Relaxed structures from a DFT study of TaCl5 adsorbed on α-cristobalite SiO2(101) with 4.9 Si-CH3 per nm²

They can include metastable forms and reference structures, such as a clean host or a free molecule. Learned potentials proposed many of the starting structures, and made any amorphous part.

A slab (C8Cl5H32O56Si32Ta), relaxed in r2SCAN+rVV10 with the first 40 atoms held:
134
Lattice="12.8567 0 0 -2.0524 12.6918 0 0 0 30" pbc="T T F"
H 7.08 2.814 5
H 3.353 5.987 5
H -0.375 9.16 5
H 8.755 12.333 5
H 1.73 0.184 5.474
H 10.859 3.357 5.474
H 7.132 6.53 5.474
H 3.405 9.703 5.474
O 5.86 1.102 6.332
O 2.133 4.275 6.332
O 11.262 7.448 6.332
O 7.535 10.621 6.332
Si 6.589 2.542 6.355
Si 2.862 5.715 6.355
Si -0.866 8.888 6.355
Si 8.264 12.061 6.355
Si 2.254 0.294 6.843
O 9.267 0.518 6.773
Si 11.383 3.467 6.843
O 5.539 3.691 6.773
Si 7.656 6.64 6.843
O 1.812 6.864 6.773
Si 3.929 9.813 6.843
O 10.941 10.037 6.773
O 0 2.816 6.898
O 9.129 5.989 6.898
O 5.402 9.162 6.898
O 1.675 12.335 6.898
Si 5.232 0.017 7.345
O 2.383 1.84 7.29
Si 1.505 3.19 7.345
O 11.512 5.013 7.29
Si 10.634 6.363 7.345
O 7.785 8.186 7.29
Si 6.907 9.536 7.345
O 4.058 11.358 7.29
O 7.806 2.577 7.414
O 4.078 5.75 7.414
O 0.351 8.923 7.414
O 9.48 12.096 7.414
Si 9.103 1.719 7.841
Si 5.375 4.893 7.842
Si 1.648 8.065 7.839
Si 10.778 11.239 7.843
O 10.408 2.672 7.866
O 6.68 5.845 7.865
O 2.953 9.018 7.866
O -0.773 12.191 7.865
O 5.286 0.65 8.834
O 1.542 3.8 8.845
O 10.68 6.973 8.844
O 6.945 10.15 8.842
O 8.887 1.116 9.318
O 5.162 4.296 9.324
O 1.43 7.46 9.315
O 10.574 10.645 9.328
Si 4.74 0.36 10.322
Si 1.012 3.53 10.345
Si 10.146 6.699 10.342
Si 6.414 9.869 10.339
O 1.928 11.624 10.293
O 0.257 2.103 10.375
O 9.396 5.271 10.366
O 5.67 8.437 10.359
O 10.998 0.582 10.819
Si 9.534 1.262 10.789
O 3.7 1.511 10.765
O 7.276 3.761 10.82
Si 5.81 4.438 10.795
O -0.013 4.7 10.774
O 3.547 6.93 10.81
Si 2.086 7.612 10.781
O 9.108 7.863 10.758
O -0.18 10.116 10.85
Si -1.649 10.791 10.805
O 5.372 11.023 10.772
O 9.688 2.812 11.226
O 5.957 5.986 11.243
O 2.246 9.171 11.193
Si 8.766 4.145 11.348
Si 5.033 7.32 11.347
Si 1.329 10.505 11.296
O -1.497 12.339 11.252
O 5.937 0.364 11.412
Si 12.481 0.979 11.358
O 2.229 3.558 11.414
O 11.354 6.735 11.42
O 7.628 9.907 11.41
O 8.558 0.51 11.831
O 4.845 3.674 11.838
O 1.115 6.88 11.839
O 10.239 10.027 11.843
Si 3.542 2.708 11.856
Si -0.178 5.898 11.863
Si 8.94 9.053 11.852
Si 5.211 12.224 11.856
C 1.356 11.123 13.048
C 12.371 1.557 13.104
C 8.686 4.712 13.101
C 4.926 7.91 13.091
H 11.605 2.332 13.181
H 7.881 5.44 13.217
H 4.094 8.611 13.187
H 2.147 11.848 13.232
H 0.397 11.582 13.292
H 9.611 5.181 13.435
H 5.829 8.421 13.427
H 0.451 1.971 13.481
C 3.366 2.064 13.572
C -0.328 5.264 13.584
H 7.875 7.741 13.644
C 8.745 8.392 13.558
C 5.042 11.604 13.581
H 2.586 1.306 13.656
H 11.713 4.552 13.701
H 1.545 10.244 13.675
H 4.228 10.888 13.698
H 12.079 0.73 13.754
H 8.473 3.868 13.761
H 4.733 7.073 13.767
H 9.625 7.807 13.832
H 4.307 1.614 13.898
H 0.6 4.759 13.865
H 5.968 11.112 13.887
H 3.128 2.873 14.267
H -0.484 6.088 14.283
H 8.644 9.202 14.283
H 4.863 12.433 14.27
Cl -0.786 9.031 14.782
Cl 2.243 8.739 15.806
Cl -0.908 12.078 15.768
Ta 0.582 10.333 16.1
Cl 2.246 11.912 16.305
Cl 0.016 9.821 18.2

A slab (C8Cl5H32O56Si32Ta), relaxed in r2SCAN+rVV10 with the first 40 atoms held:
134
Lattice="12.8567 0 0 -2.0524 12.6918 0 0 0 30" pbc="T T F"
H 7.08 2.814 5
H 3.353 5.987 5
H -0.375 9.16 5
H 8.755 12.333 5
H 1.73 0.184 5.474
H 10.859 3.357 5.474
H 7.132 6.53 5.474
H 3.405 9.703 5.474
O 5.86 1.102 6.332
O 2.133 4.275 6.332
O 11.262 7.448 6.332
O 7.535 10.621 6.332
Si 6.589 2.542 6.355
Si 2.862 5.715 6.355
Si -0.866 8.888 6.355
Si 8.264 12.061 6.355
Si 2.254 0.294 6.843
O 9.267 0.518 6.773
Si 11.383 3.467 6.843
O 5.539 3.691 6.773
Si 7.656 6.64 6.843
O 1.812 6.864 6.773
Si 3.929 9.813 6.843
O 10.941 10.037 6.773
O 0 2.816 6.898
O 9.129 5.989 6.898
O 5.402 9.162 6.898
O 1.675 12.335 6.898
Si 5.232 0.017 7.345
O 2.383 1.84 7.29
Si 1.505 3.19 7.345
O 11.512 5.013 7.29
Si 10.634 6.363 7.345
O 7.785 8.186 7.29
Si 6.907 9.536 7.345
O 4.058 11.358 7.29
O 7.806 2.577 7.414
O 4.078 5.75 7.414
O 0.351 8.923 7.414
O 9.48 12.096 7.414
Si 9.103 1.719 7.841
Si 5.375 4.892 7.84
Si 1.647 8.066 7.841
Si 10.777 11.239 7.841
O 10.408 2.672 7.865
O 6.68 5.846 7.866
O 2.954 9.016 7.866
O -0.774 12.191 7.865
O 5.273 0.629 8.843
O 1.554 3.802 8.843
O 10.677 6.977 8.842
O 6.959 10.163 8.838
O 8.892 1.118 9.321
O 5.163 4.291 9.32
O 1.428 7.471 9.323
O 10.561 10.636 9.318
Si 4.753 0.346 10.345
Si 1.029 3.519 10.342
Si 10.16 6.69 10.343
O 5.692 8.431 10.314
Si 6.432 9.868 10.333
O 0.284 2.088 10.361
O 9.421 5.256 10.361
O 1.958 11.606 10.367
O 11.017 0.581 10.805
Si 9.551 1.254 10.788
O 3.717 1.503 10.785
O 7.29 3.757 10.805
Si 5.823 4.427 10.786
O -0.013 4.675 10.771
O 3.555 6.936 10.789
Si 2.084 7.608 10.789
O 9.116 7.84 10.785
O -0.171 10.097 10.798
Si -1.636 10.776 10.784
O 5.383 11.006 10.786
O 9.697 2.802 11.239
O 5.969 5.981 11.224
O 2.238 9.153 11.245
O -1.48 12.325 11.226
Si 12.504 0.965 11.342
Si 8.777 4.138 11.345
Si 5.049 7.314 11.289
Si 1.31 10.487 11.347
O 5.974 0.379 11.407
O 2.243 3.554 11.414
O 11.379 6.729 11.408
O 7.636 9.881 11.415
O 8.592 0.485 11.832
O 4.861 3.676 11.838
O 1.139 6.835 11.841
O 10.256 10.02 11.833
Si 3.558 2.708 11.865
Si -0.169 5.873 11.858
Si 8.96 9.046 11.863
Si 5.231 12.219 11.86
C 4.959 7.925 13.036
C 12.413 1.535 13.094
C 8.674 4.725 13.09
H 4.275 8.77 13.102
C 1.186 11.069 13.092
H 11.598 2.253 13.206
H 7.853 5.438 13.183
H 0.422 11.846 13.159
H 0.474 2.02 13.429
H 9.584 5.221 13.429
H 5.93 8.209 13.438
H 2.12 11.48 13.477
C 3.397 2.09 13.591
C -0.348 5.232 13.572
H 4.542 7.078 13.598
C 8.803 8.433 13.592
C 5.063 11.604 13.586
H 2.577 1.384 13.711
H 11.66 4.556 13.675
H 8.018 7.687 13.714
H 0.884 10.244 13.74
H 4.22 10.925 13.717
H 12.21 0.691 13.757
H 8.466 3.89 13.763
H 0.553 4.681 13.849
H 4.32 1.584 13.883
H 9.745 7.973 13.901
H 5.97 11.069 13.876
H 3.241 2.922 14.28
H -0.468 6.05 14.285
H 8.596 9.259 14.276
H 4.933 12.437 14.281
Cl 2.941 5.747 15.271
Cl 6.127 5.828 15.643
Cl 2.852 8.919 15.688
Ta 4.419 7.292 16.167
Cl 6.003 8.972 16.28
Cl 4.094 6.918 18.344

A slab (C8Cl5H32O56Si32Ta), relaxed in r2SCAN+rVV10 with the first 40 atoms held:
134
Lattice="12.8567 0 0 -2.0524 12.6918 0 0 0 30" pbc="T T F"
H 7.08 2.814 5
H 3.353 5.987 5
H -0.375 9.16 5
H 8.755 12.333 5
H 1.73 0.184 5.474
H 10.859 3.357 5.474
H 7.132 6.53 5.474
H 3.405 9.703 5.474
O 5.86 1.102 6.332
O 2.133 4.275 6.332
O 11.262 7.448 6.332
O 7.535 10.621 6.332
Si 6.589 2.542 6.355
Si 2.862 5.715 6.355
Si -0.866 8.888 6.355
Si 8.264 12.061 6.355
Si 2.254 0.294 6.843
O 9.267 0.518 6.773
Si 11.383 3.467 6.843
O 5.539 3.691 6.773
Si 7.656 6.64 6.843
O 1.812 6.864 6.773
Si 3.929 9.813 6.843
O 10.941 10.037 6.773
O 0 2.816 6.898
O 9.129 5.989 6.898
O 5.402 9.162 6.898
O 1.675 12.335 6.898
Si 5.232 0.017 7.345
O 2.383 1.84 7.29
Si 1.505 3.19 7.345
O 11.512 5.013 7.29
Si 10.634 6.363 7.345
O 7.785 8.186 7.29
Si 6.907 9.536 7.345
O 4.058 11.358 7.29
O 7.806 2.577 7.414
O 4.078 5.75 7.414
O 0.351 8.923 7.414
O 9.48 12.096 7.414
Si 9.103 1.719 7.84
Si 5.376 4.893 7.843
Si 1.648 8.066 7.84
Si 10.777 11.239 7.841
O 10.408 2.672 7.866
O 6.681 5.846 7.865
O 2.953 9.018 7.865
O -0.774 12.191 7.865
O 5.277 0.63 8.842
O 1.545 3.803 8.843
O 10.684 6.987 8.838
O 6.946 10.153 8.842
O 8.889 1.111 9.316
O 5.17 4.304 9.328
O 1.434 7.462 9.318
O 10.566 10.639 9.322
Si 4.748 0.35 10.341
Si 1.018 3.521 10.341
O 9.401 5.264 10.319
Si 10.148 6.695 10.331
Si 6.42 9.867 10.341
O 0.274 2.09 10.362
O 5.677 8.435 10.352
O 1.945 11.615 10.361
O 11.01 0.578 10.809
Si 9.546 1.257 10.781
O 3.711 1.51 10.77
O 7.282 3.767 10.832
Si 5.816 4.444 10.801
O -0.02 4.677 10.779
O 3.552 6.928 10.812
Si 2.088 7.608 10.785
O 9.108 7.846 10.774
O -0.173 10.101 10.815
Si -1.638 10.778 10.79
O 5.383 11.021 10.788
O 9.702 2.811 11.207
O 2.242 9.159 11.222
O -1.487 12.327 11.236
Si 12.496 0.967 11.345
Si 8.785 4.147 11.32
O 5.96 5.989 11.261
Si 5.035 7.326 11.348
Si 1.315 10.489 11.343
O 5.962 0.382 11.412
O 2.234 3.557 11.411
O 11.354 6.716 11.413
O 7.637 9.898 11.409
O 8.581 0.509 11.833
O 4.848 3.677 11.84
O 1.118 6.856 11.833
O 10.254 10.017 11.836
Si 3.547 2.708 11.854
Si -0.179 5.882 11.858
Si 8.951 9.05 11.855
Si 5.227 12.232 11.863
C 12.401 1.546 13.095
C 8.758 4.748 13.062
C 4.926 7.947 13.08
H 4.165 8.728 13.131
C 1.233 11.056 13.098
H 11.576 2.253 13.202
H 7.966 5.491 13.174
H 0.386 11.733 13.225
H 0.457 2.044 13.426
H 9.698 5.214 13.357
H 5.863 8.369 13.444
H 2.133 11.585 13.413
H 2.587 1.307 13.643
C 3.362 2.071 13.573
C -0.335 5.266 13.587
C 8.777 8.421 13.577
C 5.064 11.63 13.595
H 8.556 3.919 13.745
H 11.742 4.513 13.699
H 7.953 7.714 13.679
H 4.239 10.931 13.725
H 12.209 0.704 13.764
H 4.628 7.146 13.759
H 1.085 10.204 13.765
H 4.302 1.629 13.909
H 0.611 4.817 13.899
H 9.695 7.91 13.877
H 5.983 11.123 13.896
H 3.106 2.879 14.262
H -0.554 6.09 14.27
H 8.605 9.242 14.277
H 4.91 12.472 14.274
Cl 5.62 4.647 14.905
Cl 9.134 5.85 16.462
Cl 7.736 2.942 16.646
Cl 6.279 7.348 16.55
Ta 6.983 5.14 16.65
Cl 6.127 4.9 18.727

A slab (C8Cl5H32O56Si32Ta), relaxed in r2SCAN+rVV10 with the first 40 atoms held:
134
Lattice="12.8567 0 0 -2.0524 12.6918 0 0 0 30" pbc="T T F"
H 7.08 2.814 5
H 3.353 5.987 5
H -0.375 9.16 5
H 8.755 12.333 5
H 1.73 0.184 5.474
H 10.859 3.357 5.474
H 7.132 6.53 5.474
H 3.405 9.703 5.474
O 5.86 1.102 6.332
O 2.133 4.275 6.332
O 11.262 7.448 6.332
O 7.535 10.621 6.332
Si 6.589 2.542 6.355
Si 2.862 5.715 6.355
Si -0.866 8.888 6.355
Si 8.264 12.061 6.355
Si 2.254 0.294 6.843
O 9.267 0.518 6.773
Si 11.383 3.467 6.843
O 5.539 3.691 6.773
Si 7.656 6.64 6.843
O 1.812 6.864 6.773
Si 3.929 9.813 6.843
O 10.941 10.037 6.773
O 0 2.816 6.898
O 9.129 5.989 6.898
O 5.402 9.162 6.898
O 1.675 12.335 6.898
Si 5.232 0.017 7.345
O 2.383 1.84 7.29
Si 1.505 3.19 7.345
O 11.512 5.013 7.29
Si 10.634 6.363 7.345
O 7.785 8.186 7.29
Si 6.907 9.536 7.345
O 4.058 11.358 7.29
O 7.806 2.577 7.414
O 4.078 5.75 7.414
O 0.351 8.923 7.414
O 9.48 12.096 7.414
Si 9.104 1.719 7.847
Si 5.375 4.893 7.84
Si 1.648 8.066 7.841
Si 10.777 11.239 7.84
O 10.408 2.672 7.865
O 6.68 5.846 7.865
O 2.954 9.018 7.865
O -0.774 12.191 7.865
O 5.268 0.635 8.839
O 1.553 3.813 8.838
O 10.671 6.987 8.839
O 6.962 10.141 8.842
O 8.903 1.134 9.338
O 5.16 4.289 9.317
O 1.434 7.473 9.324
O 10.559 10.638 9.318
Si 4.731 0.376 10.337
O 0.239 2.121 10.333
Si 1.004 3.543 10.331
O 9.377 5.292 10.35
Si 10.132 6.718 10.336
Si 6.412 9.898 10.337
O 5.635 8.485 10.389
O 1.928 11.641 10.377
O 5.396 11.093 10.711
Si 9.532 1.29 10.819
O 3.7 1.545 10.755
O 7.266 3.77 10.831
Si 5.805 4.455 10.786
O -0.023 4.714 10.752
O 3.538 6.944 10.833
Si 2.076 7.628 10.796
O 9.103 7.887 10.768
O -0.186 10.116 10.821
Si -1.647 10.801 10.785
O 10.995 0.609 10.878
O 5.965 6.012 11.197
O 2.232 9.18 11.231
O -1.488 12.356 11.202
Si 12.504 0.999 11.345
O 9.681 2.842 11.253
O 5.947 0.421 11.404
O 2.205 3.564 11.418
Si 8.753 4.176 11.35
O 11.343 6.745 11.411
Si 5.029 7.332 11.354
O 7.616 9.927 11.421
Si 1.3 10.508 11.353
O 4.825 3.721 11.838
Si -0.194 5.903 11.848
O 1.101 6.882 11.842
O 10.235 10.063 11.839
Si 5.206 12.252 11.832
O 8.552 0.542 11.867
Si 3.536 2.735 11.851
Si 8.94 9.085 11.855
C 12.514 1.596 13.09
C 8.665 4.794 13.084
C 4.96 7.85 13.125
C 1.202 11.076 13.106
H 7.86 5.528 13.162
H 0.37 11.776 13.215
H 0.507 2.246 13.3
H 11.605 2.167 13.293
H 4.091 8.488 13.295
H 9.589 5.271 13.414
H 5.846 8.403 13.439
H 2.108 11.58 13.444
H 4.189 10.745 13.463
C 4.961 11.514 13.499
C 3.387 2.088 13.569
H 11.698 4.498 13.632
C -0.375 5.253 13.561
C 8.775 8.459 13.579
H 2.579 1.366 13.676
H 7.965 7.739 13.689
H 12.545 0.759 13.79
H 8.441 3.976 13.771
H 4.859 6.971 13.767
H 1.014 10.228 13.769
H 4.32 1.594 13.853
H 0.561 4.795 13.887
H 9.703 7.969 13.884
H 5.879 11.044 13.856
H 4.651 12.26 14.233
H 3.213 2.904 14.274
H -0.613 6.059 14.258
H 8.592 9.286 14.269
Cl 8.189 12.351 15.187
Cl 7.202 2.109 15.527
Cl 10.345 2.856 15.802
Ta 9.005 1.075 16.445
Cl 5.598 12.014 17.133
Cl 9.595 1.443 18.605
